Relaxed structures from a DFT study of the fcc Cu(111) / CsCl-type RuSi(110) junction

They can include metastable forms and reference structures, such as a clean host or a free molecule. Learned potentials proposed many of the starting structures, and made any amorphous part.

The stack (Cu100Ru45Si45), relaxed in r2SCAN under constraints:
190
Lattice="8.7498 0 0 0 12.5018 0 0 0 32" pbc="T T F"
Cu 1.517 0 6.5
Cu 5.892 0 6.5
Cu 3.705 1.25 6.5
Cu 8.08 1.25 6.5
Cu 1.517 2.5 6.5
Cu 5.892 2.5 6.5
Cu 3.705 3.751 6.5
Cu 8.08 3.751 6.5
Cu 1.517 5.001 6.5
Cu 5.892 5.001 6.5
Cu 3.705 6.251 6.5
Cu 8.08 6.251 6.5
Cu 1.517 7.501 6.5
Cu 5.892 7.501 6.5
Cu 3.705 8.751 6.5
Cu 8.08 8.751 6.5
Cu 1.517 10.001 6.5
Cu 5.892 10.001 6.5
Cu 3.705 11.252 6.5
Cu 8.08 11.252 6.5
Cu 2.964 0 8.573
Cu 7.339 0 8.573
Cu 0.776 1.25 8.573
Cu 5.151 1.25 8.573
Cu 2.964 2.5 8.573
Cu 7.339 2.5 8.573
Cu 0.776 3.751 8.573
Cu 5.151 3.751 8.573
Cu 2.964 5.001 8.573
Cu 7.339 5.001 8.573
Cu 0.776 6.251 8.573
Cu 5.151 6.251 8.573
Cu 2.964 7.501 8.573
Cu 7.339 7.501 8.573
Cu 0.776 8.751 8.573
Cu 5.151 8.751 8.573
Cu 2.964 10.001 8.573
Cu 7.339 10.001 8.573
Cu 0.776 11.252 8.573
Cu 5.151 11.252 8.573
Cu 0.029 0.012 10.643
Cu 2.222 1.249 10.627
Cu 4.419 2.507 10.626
Cu 2.228 3.748 10.631
Cu 6.605 3.758 10.636
Cu 4.417 5.001 10.647
Cu 2.222 6.253 10.634
Cu 6.607 6.255 10.632
Cu 4.416 7.497 10.629
Cu 2.218 8.752 10.643
Cu 6.612 8.767 10.628
Cu 0.038 10.013 10.648
Cu 4.42 9.991 10.614
Cu 2.225 11.252 10.641
Cu 6.605 11.266 10.648
Cu 4.423 12.5 10.618
Cu 6.605 1.26 10.652
Cu 0.035 2.512 10.652
Cu 0.04 5.014 10.651
Cu 0.036 7.51 10.653
Cu 5.861 0.025 12.735
Cu 3.688 1.249 12.652
Cu 1.484 2.476 12.709
Cu 5.862 2.52 12.717
Cu 3.679 3.742 12.716
Cu 8.049 3.787 12.728
Cu 1.504 4.977 12.706
Cu 5.882 5.007 12.716
Cu 3.659 6.246 12.702
Cu 8.031 6.273 12.75
Cu 1.479 7.488 12.731
Cu 5.893 7.536 12.664
Cu 3.664 8.729 12.689
Cu 8.056 8.77 12.744
Cu 1.486 10 12.727
Cu 5.873 10.029 12.697
Cu 3.708 11.22 12.658
Cu 8.05 11.268 12.75
Cu 1.451 12.5 12.699
Cu 8.06 1.277 12.755
Cu 5.163 6.362 14.643
Cu 2.949 12.459 14.588
Cu 2.903 2.445 14.748
Cu 5.084 8.8 14.689
Cu 2.985 9.996 14.747
Cu 7.317 0.069 14.804
Cu 5.081 1.329 14.816
Cu 7.295 2.58 14.769
Cu 0.779 3.682 14.763
Cu 5.118 3.823 14.805
Cu 2.999 4.972 14.823
Cu 0.739 6.149 14.751
Cu 2.892 7.447 14.837
Cu 0.78 8.732 14.823
Cu 7.286 10.031 14.817
Cu 0.765 11.193 14.841
Cu 5.149 11.325 14.84
Cu 0.759 1.173 14.947
Cu 7.276 5.054 14.914
Cu 7.34 7.57 14.902
Si 1.49 2.39 16.928
Si 6.332 3.691 16.923
Si 8.275 9.27 16.924
Si 7.286 6.461 17.025
Si 4.328 10.604 16.963
Si 0.453 12.073 17.024
Ru 2.909 0.258 17.073
Si 5.377 0.913 17.089
Ru 7.813 1.615 17.106
Ru 3.919 3.015 17.074
Ru 8.721 4.419 17.112
Si 2.374 5.101 17.064
Ru 4.811 5.783 17.064
Ru 1.007 7.203 17.082
Si 3.449 7.934 17.051
Ru 5.882 8.561 17.096
Ru 1.914 9.971 17.097
Ru 6.755 11.351 17.09
Si 7.291 0.233 19.047
Si 3.404 1.633 19.023
Si 8.265 3.014 19.04
Si 4.373 4.401 19.031
Si 0.482 5.812 19.038
Si 5.349 7.171 19.016
Si 1.455 8.58 19.046
Si 6.321 9.961 19.038
Si 2.42 11.367 19.018
Ru 0.984 0.936 19.111
Ru 5.84 2.325 19.103
Ru 1.953 3.708 19.092
Ru 6.775 5.104 19.096
Ru 2.916 6.495 19.109
Ru 7.8 7.872 19.104
Ru 3.891 9.273 19.091
Ru 8.727 10.663 19.1
Ru 4.844 12.045 19.106
Ru 2.916 0.237 21.138
Si 5.342 0.935 21.115
Ru 7.777 1.631 21.132
Si 1.457 2.319 21.127
Ru 3.887 3.018 21.128
Si 6.317 3.716 21.128
Ru 8.747 4.407 21.118
Si 2.431 5.1 21.121
Ru 4.857 5.8 21.135
Si 7.288 6.492 21.111
Ru 0.974 7.181 21.138
Si 3.403 7.881 21.126
Ru 5.833 8.577 21.122
Si 8.261 9.269 21.121
Ru 1.942 9.962 21.122
Si 4.372 10.661 21.132
Ru 6.799 11.357 21.133
Si 0.486 12.05 21.11
Si 7.289 0.24 23.161
Ru 0.97 0.935 23.161
Si 3.401 1.629 23.161
Ru 5.831 2.324 23.161
Si 8.262 3.018 23.161
Ru 1.942 3.713 23.161
Si 4.373 4.407 23.161
Ru 6.803 5.102 23.161
Si 0.484 5.797 23.161
Ru 2.915 6.491 23.161
Si 5.345 7.186 23.161
Ru 7.776 7.88 23.161
Si 1.456 8.575 23.161
Ru 3.887 9.269 23.161
Si 6.317 9.964 23.161
Ru 8.748 10.658 23.161
Si 2.429 11.353 23.161
Ru 4.859 12.047 23.161
Ru 2.915 0.24 25.212
Si 5.345 0.935 25.212
Ru 7.776 1.629 25.212
Si 1.456 2.324 25.212
Ru 3.887 3.018 25.212
Si 6.317 3.713 25.212
Ru 8.748 4.407 25.212
Si 2.429 5.102 25.212
Ru 4.859 5.797 25.212
Si 7.289 6.491 25.212
Ru 0.97 7.186 25.212
Si 3.401 7.88 25.212
Ru 5.831 8.575 25.212
Si 8.262 9.269 25.212
Ru 1.942 9.964 25.212
Si 4.373 10.658 25.212
Ru 6.803 11.353 25.212
Si 0.484 12.047 25.212

The stack (Cu100Ru45Si45), relaxed in r2SCAN under constraints:
190
Lattice="8.7498 0 0 0 12.5018 0 0 0 32" pbc="T T F"
Cu 1.517 0 6.5
Cu 5.892 0 6.5
Cu 3.705 1.25 6.5
Cu 8.08 1.25 6.5
Cu 1.517 2.5 6.5
Cu 5.892 2.5 6.5
Cu 3.705 3.751 6.5
Cu 8.08 3.751 6.5
Cu 1.517 5.001 6.5
Cu 5.892 5.001 6.5
Cu 3.705 6.251 6.5
Cu 8.08 6.251 6.5
Cu 1.517 7.501 6.5
Cu 5.892 7.501 6.5
Cu 3.705 8.751 6.5
Cu 8.08 8.751 6.5
Cu 1.517 10.001 6.5
Cu 5.892 10.001 6.5
Cu 3.705 11.252 6.5
Cu 8.08 11.252 6.5
Cu 2.964 0 8.573
Cu 7.339 0 8.573
Cu 0.776 1.25 8.573
Cu 5.151 1.25 8.573
Cu 2.964 2.5 8.573
Cu 7.339 2.5 8.573
Cu 0.776 3.751 8.573
Cu 5.151 3.751 8.573
Cu 2.964 5.001 8.573
Cu 7.339 5.001 8.573
Cu 0.776 6.251 8.573
Cu 5.151 6.251 8.573
Cu 2.964 7.501 8.573
Cu 7.339 7.501 8.573
Cu 0.776 8.751 8.573
Cu 5.151 8.751 8.573
Cu 2.964 10.001 8.573
Cu 7.339 10.001 8.573
Cu 0.776 11.252 8.573
Cu 5.151 11.252 8.573
Cu 0.029 0.01 10.646
Cu 4.421 0.005 10.619
Cu 2.226 1.247 10.627
Cu 6.605 1.26 10.643
Cu 0.04 2.515 10.65
Cu 4.418 2.504 10.641
Cu 2.228 3.752 10.634
Cu 6.605 3.756 10.635
Cu 4.417 4.999 10.639
Cu 2.216 6.254 10.631
Cu 6.609 6.26 10.63
Cu 0.035 7.511 10.649
Cu 4.416 7.496 10.616
Cu 2.221 8.755 10.648
Cu 6.609 8.77 10.635
Cu 0.033 10.016 10.648
Cu 4.421 9.996 10.617
Cu 2.223 11.253 10.635
Cu 0.036 5.012 10.652
Cu 6.603 11.263 10.656
Cu 3.702 11.241 12.649
Cu 5.86 0.028 12.723
Cu 3.68 1.244 12.689
Cu 8.058 1.288 12.73
Cu 1.503 2.475 12.704
Cu 5.869 2.512 12.728
Cu 3.678 3.744 12.717
Cu 8.038 3.784 12.739
Cu 1.489 4.988 12.714
Cu 5.893 5.017 12.693
Cu 3.649 6.242 12.675
Cu 1.482 7.497 12.729
Cu 5.88 7.537 12.663
Cu 3.691 8.722 12.68
Cu 8.055 8.77 12.738
Cu 1.466 10.009 12.721
Cu 5.862 10.025 12.732
Cu 1.454 12.491 12.7
Cu 8.042 6.268 12.753
Cu 8.048 11.271 12.767
Cu 5.103 6.329 14.616
Cu 2.988 9.99 14.642
Cu 2.888 12.434 14.648
Cu 0.771 3.668 14.731
Cu 5.171 3.854 14.744
Cu 7.314 0.11 14.77
Cu 5.067 1.32 14.827
Cu 2.963 2.467 14.8
Cu 7.288 2.566 14.813
Cu 2.947 4.959 14.81
Cu 0.75 6.203 14.798
Cu 2.93 7.47 14.807
Cu 7.291 7.553 14.818
Cu 0.791 8.715 14.822
Cu 5.094 8.796 14.79
Cu 7.293 10.021 14.823
Cu 5.152 11.343 14.839
Cu 0.784 1.197 14.85
Cu 0.714 11.174 14.934
Cu 7.321 5.076 14.981
Si 1.906 2.475 16.943
Si 3.921 8.047 16.946
Si 5.901 1.08 17.006
Si 6.766 3.8 16.963
Si 7.83 6.642 16.978
Si 8.719 9.422 16.955
Si 1.016 12.264 17.012
Ru 3.481 0.388 17.062
Ru 8.281 1.774 17.117
Ru 4.322 3.161 17.07
Ru 0.467 4.58 17.093
Si 2.919 5.276 17.111
Ru 5.39 5.917 17.081
Ru 1.506 7.339 17.093
Ru 6.326 8.716 17.1
Ru 2.378 10.13 17.085
Si 4.839 10.746 17.07
Ru 7.295 11.486 17.087
Si 7.79 0.375 19.042
Si 3.899 1.776 19.03
Si 0.003 3.181 19.036
Si 4.867 4.546 19.023
Si 0.98 5.953 19.045
Si 5.851 7.317 19.024
Si 1.946 8.731 19.032
Si 6.815 10.108 19.047
Si 2.925 11.509 19.012
Ru 1.498 1.082 19.089
Ru 6.305 2.476 19.089
Ru 2.425 3.862 19.105
Ru 7.3 5.246 19.113
Ru 3.43 6.642 19.104
Ru 8.283 8.026 19.097
Ru 4.367 9.413 19.093
Ru 0.478 10.816 19.11
Ru 5.367 12.189 19.107
Ru 3.414 0.385 21.13
Si 5.84 1.083 21.122
Ru 8.274 1.777 21.112
Si 1.954 2.47 21.129
Ru 4.381 3.168 21.128
Si 6.813 3.866 21.119
Ru 0.495 4.552 21.137
Si 2.927 5.25 21.116
Ru 5.356 5.947 21.135
Si 7.785 6.636 21.113
Ru 1.471 7.33 21.128
Si 3.898 8.027 21.135
Ru 6.326 8.725 21.121
Si 0.01 9.419 21.117
Ru 2.438 10.11 21.127
Si 4.867 10.805 21.119
Ru 7.298 11.504 21.14
Si 0.983 12.193 21.114
Si 7.787 0.388 23.16
Ru 1.467 1.082 23.16
Si 3.898 1.777 23.16
Ru 6.328 2.471 23.16
Si 0.009 3.166 23.16
Ru 2.439 3.86 23.16
Si 4.87 4.555 23.16
Ru 7.3 5.249 23.16
Si 0.981 5.944 23.16
Ru 3.412 6.638 23.16
Si 5.842 7.333 23.16
Ru 8.273 8.027 23.16
Si 1.953 8.722 23.16
Ru 4.384 9.417 23.16
Si 6.814 10.111 23.16
Ru 0.495 10.806 23.16
Si 2.926 11.5 23.16
Ru 5.356 12.195 23.16
Ru 3.412 0.388 25.211
Si 5.842 1.082 25.211
Ru 8.273 1.777 25.211
Si 1.953 2.471 25.211
Ru 4.384 3.166 25.211
Si 6.814 3.86 25.211
Ru 0.495 4.555 25.211
Si 2.926 5.249 25.211
Ru 5.356 5.944 25.211
Si 7.787 6.638 25.211
Ru 1.467 7.333 25.211
Si 3.898 8.027 25.211
Ru 6.328 8.722 25.211
Si 0.009 9.417 25.211
Ru 2.439 10.111 25.211
Si 4.87 10.806 25.211
Ru 7.3 11.5 25.211
Si 0.981 12.195 25.211

The stack (Cu100Ru45Si45), relaxed in r2SCAN under constraints:
190
Lattice="8.7498 0 0 0 12.5018 0 0 0 32" pbc="T T F"
Cu 1.517 0 6.5
Cu 5.892 0 6.5
Cu 3.705 1.25 6.5
Cu 8.08 1.25 6.5
Cu 1.517 2.5 6.5
Cu 5.892 2.5 6.5
Cu 3.705 3.751 6.5
Cu 8.08 3.751 6.5
Cu 1.517 5.001 6.5
Cu 5.892 5.001 6.5
Cu 3.705 6.251 6.5
Cu 8.08 6.251 6.5
Cu 1.517 7.501 6.5
Cu 5.892 7.501 6.5
Cu 3.705 8.751 6.5
Cu 8.08 8.751 6.5
Cu 1.517 10.001 6.5
Cu 5.892 10.001 6.5
Cu 3.705 11.252 6.5
Cu 8.08 11.252 6.5
Cu 2.964 0 8.573
Cu 7.339 0 8.573
Cu 0.776 1.25 8.573
Cu 5.151 1.25 8.573
Cu 2.964 2.5 8.573
Cu 7.339 2.5 8.573
Cu 0.776 3.751 8.573
Cu 5.151 3.751 8.573
Cu 2.964 5.001 8.573
Cu 7.339 5.001 8.573
Cu 0.776 6.251 8.573
Cu 5.151 6.251 8.573
Cu 2.964 7.501 8.573
Cu 7.339 7.501 8.573
Cu 0.776 8.751 8.573
Cu 5.151 8.751 8.573
Cu 2.964 10.001 8.573
Cu 7.339 10.001 8.573
Cu 0.776 11.252 8.573
Cu 5.151 11.252 8.573
Cu 4.423 0.014 10.624
Cu 2.23 1.244 10.622
Cu 6.601 1.265 10.645
Cu 0.038 2.51 10.647
Cu 4.417 2.507 10.65
Cu 2.227 3.751 10.627
Cu 6.599 3.761 10.641
Cu 0.035 5.006 10.642
Cu 4.417 5.003 10.636
Cu 2.223 6.251 10.639
Cu 6.607 6.268 10.64
Cu 0.037 7.508 10.643
Cu 4.42 7.497 10.621
Cu 2.226 8.749 10.639
Cu 0.026 10.01 10.638
Cu 4.424 10.003 10.619
Cu 2.223 11.247 10.62
Cu 0.031 0.009 10.652
Cu 6.603 8.767 10.652
Cu 6.6 11.264 10.655
Cu 3.696 11.27 12.641
Cu 5.866 0.029 12.731
Cu 3.681 1.256 12.714
Cu 8.042 1.277 12.734
Cu 1.51 2.47 12.679
Cu 5.87 2.521 12.745
Cu 3.666 3.762 12.71
Cu 8.02 3.763 12.73
Cu 1.482 4.986 12.704
Cu 5.883 5.045 12.702
Cu 3.671 6.245 12.702
Cu 8.055 6.253 12.734
Cu 1.486 7.491 12.72
Cu 5.865 7.54 12.716
Cu 3.708 8.738 12.666
Cu 8.05 8.755 12.74
Cu 1.45 9.991 12.682
Cu 5.855 10.03 12.75
Cu 1.486 12.47 12.693
Cu 8.049 11.265 12.753
Cu 2.942 10.024 14.571
Cu 0.794 1.186 14.728
Cu 0.728 3.642 14.687
Cu 5.147 3.886 14.708
Cu 5.084 6.338 14.737
Cu 2.978 7.551 14.743
Cu 2.898 12.485 14.731
Cu 7.321 0.036 14.802
Cu 5.104 1.32 14.824
Cu 2.993 2.525 14.818
Cu 2.878 5.008 14.821
Cu 0.768 6.203 14.812
Cu 7.308 7.482 14.791
Cu 0.781 8.68 14.83
Cu 7.31 10.007 14.809
Cu 5.091 11.35 14.827
Cu 7.276 2.5 14.919
Cu 7.344 5.013 14.913
Cu 5.126 8.856 14.904
Cu 0.741 11.164 14.888
Si 6.343 0.944 16.924
Si 8.28 6.521 16.916
Si 4.36 7.827 16.942
Si 1.516 12.138 16.941
Si 7.315 3.739 17.023
Si 5.401 10.644 17.047
Ru 3.941 0.252 17.08
Ru 8.731 1.664 17.108
Si 2.399 2.317 17.065
Ru 4.839 3.018 17.073
Ru 1.036 4.447 17.073
Si 3.477 5.143 17.068
Ru 5.892 5.801 17.111
Ru 1.933 7.207 17.082
Ru 6.789 8.601 17.098
Si 0.477 9.323 17.061
Ru 2.938 9.98 17.07
Ru 7.839 11.369 17.101
Si 8.284 0.259 19.041
Si 4.398 1.639 19.039
Si 0.504 3.055 19.028
Si 5.373 4.409 19.031
Si 1.479 5.823 19.041
Si 6.342 7.207 19.039
Si 2.446 8.597 19.017
Si 7.313 9.984 19.048
Si 3.43 11.365 19.015
Ru 1.971 0.949 19.091
Ru 6.798 2.349 19.102
Ru 2.939 3.731 19.109
Ru 7.828 5.116 19.102
Ru 3.905 6.516 19.093
Ru 0.009 7.902 19.102
Ru 4.869 9.285 19.106
Ru 1.009 10.68 19.109
Ru 5.867 12.064 19.101
Ru 3.911 0.26 21.126
Si 6.341 0.955 21.123
Ru 0.021 1.646 21.119
Si 2.452 2.34 21.125
Ru 4.879 3.042 21.137
Si 7.314 3.732 21.111
Ru 0.998 4.421 21.137
Si 3.425 5.123 21.125
Ru 5.857 5.818 21.12
Si 8.286 6.509 21.124
Ru 1.966 7.203 21.126
Si 4.396 7.904 21.129
Ru 6.825 8.595 21.132
Si 0.511 9.289 21.111
Ru 2.939 9.983 21.137
Si 5.366 10.676 21.111
Ru 7.802 11.371 21.132
Si 1.482 12.062 21.13
Si 8.286 0.259 23.161
Ru 1.967 0.954 23.161
Si 4.397 1.648 23.161
Ru 6.828 2.343 23.161
Si 0.508 3.037 23.161
Ru 2.939 3.732 23.161
Si 5.369 4.426 23.161
Ru 7.8 5.121 23.161
Si 1.481 5.815 23.161
Ru 3.911 6.51 23.161
Si 6.342 7.204 23.161
Ru 0.022 7.899 23.161
Si 2.453 8.594 23.161
Ru 4.883 9.288 23.161
Si 7.314 9.983 23.161
Ru 0.995 10.677 23.161
Si 3.425 11.372 23.161
Ru 5.856 12.066 23.161
Ru 3.911 0.259 25.212
Si 6.342 0.954 25.212
Ru 0.022 1.648 25.212
Si 2.453 2.343 25.212
Ru 4.883 3.037 25.212
Si 7.314 3.732 25.212
Ru 0.995 4.426 25.212
Si 3.425 5.121 25.212
Ru 5.856 5.815 25.212
Si 8.286 6.51 25.212
Ru 1.967 7.204 25.212
Si 4.397 7.899 25.212
Ru 6.828 8.594 25.212
Si 0.508 9.288 25.212
Ru 2.939 9.983 25.212
Si 5.369 10.677 25.212
Ru 7.8 11.372 25.212
Si 1.481 12.066 25.212

The stack (Cu99Ru45Si45), relaxed in r2SCAN under constraints:
189
Lattice="8.7498 0 0 0 12.5018 0 0 0 32" pbc="T T F"
Cu 1.517 0 6.5
Cu 5.892 0 6.5
Cu 3.705 1.25 6.5
Cu 8.08 1.25 6.5
Cu 1.517 2.5 6.5
Cu 5.892 2.5 6.5
Cu 3.705 3.751 6.5
Cu 8.08 3.751 6.5
Cu 1.517 5.001 6.5
Cu 5.892 5.001 6.5
Cu 3.705 6.251 6.5
Cu 8.08 6.251 6.5
Cu 1.517 7.501 6.5
Cu 5.892 7.501 6.5
Cu 3.705 8.751 6.5
Cu 8.08 8.751 6.5
Cu 1.517 10.001 6.5
Cu 5.892 10.001 6.5
Cu 3.705 11.252 6.5
Cu 8.08 11.252 6.5
Cu 2.964 0 8.573
Cu 7.339 0 8.573
Cu 0.776 1.25 8.573
Cu 5.151 1.25 8.573
Cu 2.964 2.5 8.573
Cu 7.339 2.5 8.573
Cu 0.776 3.751 8.573
Cu 5.151 3.751 8.573
Cu 2.964 5.001 8.573
Cu 7.339 5.001 8.573
Cu 0.776 6.251 8.573
Cu 5.151 6.251 8.573
Cu 2.964 7.501 8.573
Cu 7.339 7.501 8.573
Cu 0.776 8.751 8.573
Cu 5.151 8.751 8.573
Cu 2.964 10.001 8.573
Cu 7.339 10.001 8.573
Cu 0.776 11.252 8.573
Cu 5.151 11.252 8.573
Cu 0.03 0.01 10.643
Cu 2.226 1.238 10.615
Cu 6.596 1.261 10.639
Cu 0.031 2.511 10.64
Cu 4.407 2.497 10.649
Cu 2.222 3.748 10.618
Cu 6.587 3.76 10.636
Cu 0.025 5.005 10.632
Cu 4.408 5.004 10.636
Cu 2.215 6.249 10.628
Cu 6.596 6.271 10.635
Cu 0.035 7.506 10.631
Cu 4.41 7.505 10.625
Cu 6.61 8.77 10.641
Cu 4.422 10 10.633
Cu 2.23 11.238 10.643
Cu 6.611 11.26 10.649
Cu 4.416 12.5 10.632
Cu 2.228 8.754 10.662
Cu 0.046 10.011 10.656
Cu 5.862 0.02 12.712
Cu 3.666 1.219 12.716
Cu 8.04 1.276 12.719
Cu 1.503 2.457 12.661
Cu 5.852 2.517 12.73
Cu 3.653 3.752 12.701
Cu 8.004 3.767 12.714
Cu 1.467 4.978 12.681
Cu 5.865 5.053 12.698
Cu 3.645 6.257 12.689
Cu 8.037 6.256 12.712
Cu 1.478 7.489 12.707
Cu 5.848 7.557 12.699
Cu 3.689 8.763 12.722
Cu 8.062 8.758 12.722
Cu 5.859 10.029 12.73
Cu 3.685 11.219 12.702
Cu 1.479 12.455 12.68
Cu 1.511 9.986 12.788
Cu 8.065 11.257 12.751
Cu 0.804 1.152 14.724
Cu 0.726 3.619 14.657
Cu 5.133 3.897 14.699
Cu 5.036 6.375 14.702
Cu 2.933 7.61 14.736
Cu 2.858 12.353 14.71
Cu 7.318 0.048 14.774
Cu 5.081 1.316 14.798
Cu 2.981 2.496 14.791
Cu 2.857 5.004 14.789
Cu 0.74 6.194 14.771
Cu 7.264 7.483 14.759
Cu 0.747 8.66 14.803
Cu 7.277 9.992 14.78
Cu 5.093 11.365 14.796
Cu 7.263 2.503 14.863
Cu 7.327 5.015 14.902
Cu 5.04 8.912 14.873
Cu 0.72 11.106 14.893
Si 6.247 0.938 16.889
Si 8.178 6.524 16.874
Si 4.255 7.826 16.872
Ru 2.815 9.979 16.904
Si 1.418 12.142 16.893
Ru 3.847 0.246 17.025
Si 2.277 2.321 17.003
Ru 4.714 3.008 17.036
Si 7.186 3.72 16.98
Ru 0.905 4.452 17.035
Si 3.358 5.131 17.046
Ru 1.831 7.201 17.033
Si 0.362 9.32 16.987
Si 5.275 10.625 16.989
Ru 8.625 1.655 17.064
Ru 5.783 5.786 17.062
Ru 6.687 8.589 17.053
Ru 7.714 11.364 17.059
Si 2.342 8.621 18.923
Si 3.312 11.335 18.92
Si 8.169 0.253 18.992
Ru 1.865 0.939 19.034
Si 4.283 1.628 18.997
Si 0.39 3.048 18.982
Si 5.256 4.406 18.987
Si 1.367 5.822 18.999
Ru 3.796 6.512 19.043
Si 6.235 7.193 18.986
Ru 4.739 9.281 19.025
Si 7.199 9.975 18.995
Ru 0.91 10.672 19.029
Ru 6.685 2.34 19.052
Ru 2.818 3.726 19.064
Ru 7.709 5.109 19.06
Ru 8.654 7.898 19.051
Ru 5.751 12.053 19.055
Ru 3.797 0.253 21.074
Si 6.226 0.944 21.07
Ru 8.659 1.634 21.064
Si 2.339 2.33 21.075
Ru 4.767 3.036 21.083
Si 7.201 3.726 21.061
Ru 0.883 4.411 21.087
Si 3.311 5.119 21.072
Ru 5.742 5.813 21.07
Si 8.175 6.503 21.07
Ru 1.853 7.194 21.074
Si 4.279 7.898 21.074
Ru 6.703 8.592 21.067
Si 0.404 9.281 21.053
Ru 2.826 9.974 21.071
Si 5.248 10.669 21.053
Ru 7.699 11.357 21.071
Si 1.375 12.053 21.07
Si 8.173 0.25 23.105
Ru 1.854 0.945 23.105
Si 4.284 1.639 23.105
Ru 6.715 2.334 23.105
Si 0.395 3.029 23.105
Ru 2.826 3.723 23.105
Si 5.256 4.418 23.105
Ru 7.687 5.112 23.105
Si 1.368 5.807 23.105
Ru 3.798 6.501 23.105
Si 6.229 7.196 23.105
Ru 8.659 7.89 23.105
Si 2.34 8.585 23.105
Ru 4.77 9.279 23.105
Si 7.201 9.974 23.105
Ru 0.882 10.669 23.105
Si 3.312 11.363 23.105
Ru 5.743 12.058 23.105
Ru 3.798 0.25 25.156
Si 6.229 0.945 25.156
Ru 8.659 1.639 25.156
Si 2.34 2.334 25.156
Ru 4.77 3.029 25.156
Si 7.201 3.723 25.156
Ru 0.882 4.418 25.156
Si 3.312 5.112 25.156
Ru 5.743 5.807 25.156
Si 8.173 6.501 25.156
Ru 1.854 7.196 25.156
Si 4.284 7.89 25.156
Ru 6.715 8.585 25.156
Si 0.395 9.279 25.156
Ru 2.826 9.974 25.156
Si 5.256 10.669 25.156
Ru 7.687 11.363 25.156
Si 1.368 12.058 25.156
